Relaxed surfaces of Mn5Co6Al (Cmmm)

Miller indices refer to the conventional cell with roughly a = 4.0 Å, b = 12.1 Å, c = 5.7 Å. A slab's termination, or an adsorbate's site, needn't be the most stable one. Unless it was free, the lattice is the bulk crystal's, which may come from another functional.

A (011) slab (4 Al, 24 Co and 20 Mn atoms, net moment 99.6 μB), relaxed in r2SCAN:
48
Lattice="4.0054 0 0 0 13.303 0 0 0 24.4947" pbc="T T F"
Co 0 4.074 7.142
Mn 0 7.044 7.389
Mn 2.003 0.452 7.464
Co 2.003 2.924 7.879
Co 0 9.51 7.957
Mn 2.003 5.348 8.331
Al 0 12.085 8.45
Co 2.003 7.911 8.63
Co 0 1.283 8.653
Mn 2.003 10.287 9.237
Mn 0 3.594 9.383
Co 0 5.999 9.587
Co 2.003 12.699 9.667
Mn 2.003 1.791 10.104
Mn 0 8.419 10.062
Co 2.003 4.216 10.548
Co 0 10.868 10.533
Al 2.003 6.67 10.9
Mn 0 0.002 10.965
Co 0 2.408 11.423
Co 2.003 9.085 11.374
Mn 0 4.875 11.804
Mn 2.003 11.495 11.825
Co 2.003 0.589 12.247
Co 0 7.277 12.248
Mn 2.003 2.99 12.69
Mn 0 9.673 12.67
Co 2.003 5.457 13.071
Co 0 12.083 13.121
Mn 2.003 7.863 13.53
Al 0 1.196 13.594
Co 0 3.65 13.947
Co 2.003 10.301 13.962
Mn 0 6.075 14.391
Mn 2.003 12.749 14.433
Co 0 8.47 14.828
Co 2.003 1.866 14.908
Mn 2.003 4.271 15.112
Mn 0 10.881 15.258
Co 2.003 6.582 15.841
Co 0 13.257 15.865
Al 2.003 9.083 16.045
Mn 0 2.517 16.164
Co 2.003 11.658 16.537
Co 0 4.941 16.616
Mn 0 7.413 17.031
Mn 2.003 0.821 17.106
Co 2.003 3.791 17.353

A (021) slab (3 Al, 18 Co and 15 Mn atoms, net moment 70.3 μB), relaxed in r2SCAN with the first 14 atoms held:
36
Lattice="4.0054 0 0 -2.0027 8.2742 0 0 0 26.3321" pbc="T T F"
Mn 0 6.818 10.931
Co 0 4.403 11.27
Al 0 1.951 11.621
Co 2.003 7.774 11.971
Mn 2.003 5.359 12.31
Co 2.003 2.951 12.678
Mn 2.003 0.513 12.98
Co 0 6.343 13.323
Mn 0 3.903 13.686
Co 0 1.463 14.049
Mn 2.003 7.293 14.392
Co 2.003 4.855 14.694
Mn 2.003 2.447 15.062
Co 2.003 0.032 15.401
Co 0 0.375 7.261
Al 2.003 6.203 7.586
Co 2.003 3.811 7.828
Mn 2.003 1.455 8.243
Co 0 7.37 8.359
Mn 0 4.868 8.848
Co 0 2.441 9.105
Mn 2.003 8.27 9.587
Co 2.003 5.826 9.922
Mn 2.003 3.38 10.239
Co 2.003 0.956 10.589
Al 0 5.866 15.73
Co 0 3.41 16.112
Mn 0 0.997 16.479
Co 2.003 6.848 16.819
Mn 2.003 4.429 17.054
Co 2.003 1.954 17.532
Mn 0 7.811 17.801
Co 0 5.407 18.147
Mn 0 2.99 18.533
Co 0 0.553 18.837
Mn 2.003 6.34 19.233
